Relaxed structures: P21/m In6S7(001) on P3121 GeO2(01-11)

2 cells of In6S7(001) on 2 of GeO2(01-11), with [010] along [1-213]; the film is strained by +3.2% and −4.7% in the plane and +0.9% along its normal. The learned potential PET-MAD placed the film on the substrate, for up to three pairs of terminations. DFT then relaxed up to 6 Å on each side of the interface, with the rest of the substrate held and the rest of the film rigid, and the same atoms of each slab alone.

The interface (36 Ge, 48 In, 72 O and 56 S atoms), relaxed in r2SCAN+rVV10:
212
Lattice="-2.4637 7.081 0 -9.855 0 0 0 0 69.12" pbc="T T F"
O -7.932 3.822 6.759
O -3.005 3.822 6.759
Ge -8.508 3.501 8.275
Ge -3.58 3.501 8.275
O -10.236 3.68 8.629
O -5.308 3.68 8.629
O -8.142 1.775 8.818
O -3.214 1.775 8.818
O -7.826 4.395 9.692
O -2.898 4.395 9.692
Ge -11.044 4.542 9.871
Ge -6.116 4.542 9.871
Ge -8.771 0.762 9.993
Ge -3.843 0.762 9.993
O -10.572 6.26 10.003
O -5.645 6.26 10.003
O -5.512 1.021 10.408
O -0.584 1.021 10.408
O -10.577 3.881 11.455
O -5.65 3.881 11.455
Ge -6.221 0.478 11.895
Ge -1.294 0.478 11.895
O -7.927 1.11 11.862
O -2.999 1.11 11.862
O -8.469 5.869 12.035
O -3.541 5.869 12.035
Ge -9.611 4.695 12.634
Ge -4.683 4.695 12.634
O -5.486 1.251 13.27
O -0.559 1.251 13.27
Ge -8.755 1.782 13.377
Ge -3.827 1.782 13.377
O -8.559 3.524 13.386
O -3.632 3.524 13.386
O -10.592 5.61 13.749
O -5.665 5.61 13.749
O -8.129 1.236 14.911
O -3.201 1.236 14.911
O -6.095 3.322 15.274
O -1.168 3.322 15.274
Ge -11.219 5.064 15.283
Ge -6.291 5.064 15.283
O -7.95 5.595 15.39
O -3.022 5.595 15.39
Ge -7.128 2.137 16.033
Ge -2.2 2.137 16.033
O -10.414 5.761 16.675
O -5.486 5.761 16.675
O -6.095 0.952 16.791
O -1.168 0.952 16.791
Ge -8.755 6.292 16.783
Ge -3.827 6.292 16.783
O -8.129 3.039 17.154
O -3.201 3.039 17.154
O -8.129 5.745 18.317
O -3.201 5.745 18.317
O -8.559 0.75 18.68
O -3.632 0.75 18.68
Ge -8.755 2.492 18.688
Ge -3.827 2.492 18.688
O -10.414 3.023 18.796
O -5.486 3.023 18.796
Ge -12.055 6.647 19.438
Ge -7.128 6.647 19.438
O -7.95 3.189 20.081
O -3.022 3.189 20.081
Ge -6.291 3.72 20.188
Ge -1.364 3.72 20.188
O -11.023 5.462 20.197
O -6.095 5.462 20.197
O -5.665 0.467 20.56
O -0.737 0.467 20.56
O -10.592 3.173 21.722
O -5.665 3.173 21.722
O -8.559 5.26 22.085
O -3.632 5.26 22.085
Ge -8.755 7.001 22.094
Ge -3.827 7.001 22.094
O -7.95 0.451 22.201
O -3.022 0.451 22.201
Ge -9.623 4.103 22.873
Ge -4.697 4.1 22.859
O -8.442 2.928 23.399
O -5.498 0.648 23.451
O -3.616 2.911 23.53
O -0.511 0.641 23.586
Ge -8.611 1.229 23.629
Ge -3.859 1.19 23.562
O -5.865 4.893 23.889
O -10.549 4.992 24.022
O -3.058 0.597 24.987
O -1.048 2.691 25.146
O -3.134 5.262 25.069
O -8.22 0.867 25.279
Ge -1.413 1.023 25.347
O -5.874 2.503 25.315
Ge -6.34 4.189 25.424
Ge -1.614 4.385 25.488
O -8.015 4.176 25.89
O -8.217 6.894 26.1
Ge -6.731 1.254 26.215
O -5.548 5.039 26.709
O -10.5 5.284 26.725
O -1.067 0.097 26.777
Ge -3.824 5.342 26.779
Ge -8.761 5.422 26.881
O -2.748 3.886 27.003
S -9.863 2.57 28.04
S -6.624 1.774 28.332
O -8.38 5.411 28.586
In -1.957 3.831 29.014
S -3.908 5.425 29.213
In -0.733 0.67 29.411
S -2.958 1.674 29.834
In -8.29 3.47 29.761
In -9.24 6.871 30.061
S -10.32 4.698 30.938
S -8.842 1.078 31.145
In -4.681 0.815 31.522
In -6.394 4.225 31.719
In -1.364 2.413 32.774
In -2.558 5.937 32.816
S -4.546 2.935 32.882
S -5.692 6.368 32.898
S -6.733 0.095 34.13
S -7.965 3.636 34.13
In -5.946 2.388 34.97
In -7.178 5.928 34.97
S -0.287 0.704 35.209
S -1.519 4.245 35.209
S -3.847 1.214 36.184
In -9.349 2.999 36.186
S -5.079 4.755 36.184
In -10.581 6.539 36.186
In -1.687 0.169 37.297
S -7.187 1.951 37.298
In -2.919 3.71 37.297
S -8.419 5.491 37.298
S -0.897 2.462 38.276
S -2.129 6.003 38.276
In -5.089 0.785 38.508
In -6.32 4.325 38.508
S -4.305 3.074 39.354
S -5.537 6.614 39.354
S -6.547 0.214 40.594
In -9.611 0.87 40.58
S -7.779 3.754 40.594
In -10.843 4.411 40.58
In -6.348 2.263 42.055
In -7.58 5.804 42.055
S -2.002 2.024 42.233
S -3.233 5.565 42.233
In -4.01 3.292 43.159
In -5.242 6.833 43.159
S -8.251 1.452 43.696
S -9.483 4.993 43.696
In -10.474 2.579 44.425
In -11.706 6.12 44.425
S -4.968 0.781 45.159
S -6.2 4.322 45.159
S -1.488 0.232 45.312
S -2.72 3.772 45.312
In -7.067 1.975 46.046
In -8.299 5.515 46.046
S -9.292 3.103 46.777
S -10.524 6.643 46.777
In -3.674 1.261 47.309
In -4.906 4.802 47.309
S -5.684 2.529 48.238
S -6.916 6.069 48.238
In -1.338 2.294 48.416
In -2.57 5.834 48.416
In -6.69 0.14 49.89
S -9.758 0.802 49.877
In -7.922 3.68 49.89
S -10.99 4.342 49.877
S -3.378 1.473 51.118
S -4.61 5.013 51.118
In -1.36 0.225 51.959
In -2.592 3.765 51.959
S -6.787 2.082 52.198
S -8.019 5.622 52.198
In -4.762 0.835 53.174
S -10.347 2.592 53.173
In -5.994 4.376 53.174
S -11.579 6.132 53.173
In -8.188 1.547 54.285
S -3.832 3.328 54.287
In -9.419 5.087 54.285
S -5.064 6.868 54.287
S -6.166 0.299 55.265
S -7.397 3.84 55.265
In -1.734 2.162 55.497
In -2.966 5.703 55.497
S -9.573 0.911 56.343
S -10.805 4.451 56.343
In -6.01 2.317 57.389
In -7.242 5.858 57.389
S -3.059 1.648 57.722
S -4.291 5.189 57.722
S -8.433 3.428 58.889
S -9.665 6.969 58.889
In -1.744 0.124 59.251
In -2.976 3.664 59.251
In -9.105 1.198 59.946
In -10.337 4.738 59.946
S -4.779 2.83 60.832
S -6.011 6.37 60.832
In -5.818 0.418 61.012
In -7.05 3.959 61.012
S -7.802 1.675 62.062
S -9.034 5.215 62.062

The strained slab of P21/m In6S7(001) alone (48 In and 56 S atoms), relaxed in r2SCAN+rVV10:
104
Lattice="-2.4637 7.081 0 -9.855 0 0 0 0 48" pbc="T T F"
S -10.095 2.929 7.154
S -11.327 6.469 7.154
In -0.98 0.653 8.208
In -2.212 4.193 8.208
S -3.244 1.789 8.422
S -4.476 5.329 8.422
In -8.79 3.408 9.271
In -10.022 6.948 9.271
In -5.057 0.946 9.982
In -6.289 4.487 9.982
S -9.453 1.181 10.342
S -10.685 4.721 10.342
S -4.995 2.958 11.534
S -6.227 6.499 11.534
In -2.035 2.291 11.805
In -3.267 5.832 11.804
S -7.1 0.156 12.896
S -8.332 3.696 12.896
In -6.314 2.448 13.737
In -7.545 5.989 13.737
S -0.654 0.765 13.976
S -1.886 4.306 13.976
S -4.214 1.275 14.951
In -9.716 3.059 14.953
S -5.446 4.816 14.951
In -10.948 6.6 14.953
In -2.054 0.23 16.064
S -7.554 2.011 16.065
In -3.286 3.771 16.064
S -8.786 5.552 16.065
S -1.264 2.523 17.043
S -2.496 6.063 17.043
In -5.456 0.845 17.275
In -6.688 4.386 17.275
S -4.672 3.135 18.121
S -5.904 6.675 18.121
In -9.979 0.931 19.347
In -11.21 4.471 19.347
S -6.914 0.274 19.361
S -8.146 3.815 19.361
In -6.715 2.324 20.821
In -7.947 5.864 20.821
S -2.369 2.085 21
S -3.601 5.625 21
In -4.377 3.353 21.925
In -5.609 6.894 21.925
S -8.618 1.513 22.463
S -9.85 5.054 22.463
In -0.986 2.64 23.192
In -2.218 6.18 23.192
S -5.335 0.842 23.926
S -6.567 4.382 23.926
S -1.855 0.293 24.079
S -3.087 3.833 24.079
In -7.435 2.035 24.813
In -8.667 5.576 24.813
S -9.659 3.163 25.544
S -10.891 6.704 25.544
In -4.041 1.322 26.075
In -5.273 4.862 26.075
S -6.052 2.589 27.004
S -7.284 6.13 27.004
In -1.705 2.354 27.183
In -2.937 5.895 27.183
S -10.125 0.862 28.643
S -11.357 4.403 28.643
In -7.057 0.2 28.656
In -8.289 3.741 28.656
S -3.745 1.533 29.885
S -4.977 5.074 29.885
In -1.727 0.285 30.726
In -2.959 3.826 30.726
S -7.154 2.142 30.965
S -8.386 5.683 30.965
In -5.13 0.896 31.941
S -10.714 2.652 31.94
In -6.362 4.437 31.941
S -11.946 6.193 31.94
In -8.555 1.607 33.052
S -4.199 3.389 33.054
In -9.787 5.148 33.052
S -5.431 6.929 33.054
S -6.533 0.36 34.032
S -7.765 3.9 34.032
In -2.101 2.223 34.264
In -3.333 5.763 34.264
S -9.94 0.972 35.11
S -11.172 4.512 35.11
In -6.377 2.378 36.156
In -7.609 5.918 36.156
S -3.426 1.709 36.488
S -4.658 5.249 36.488
S -8.8 3.489 37.656
S -10.032 7.029 37.656
In -2.111 0.184 38.018
In -3.343 3.725 38.018
In -9.473 1.258 38.712
In -10.705 4.799 38.712
S -5.146 2.891 39.598
S -6.378 6.431 39.598
In -6.185 0.479 39.779
In -7.417 4.019 39.779
S -8.169 1.736 40.829
S -9.401 5.276 40.829
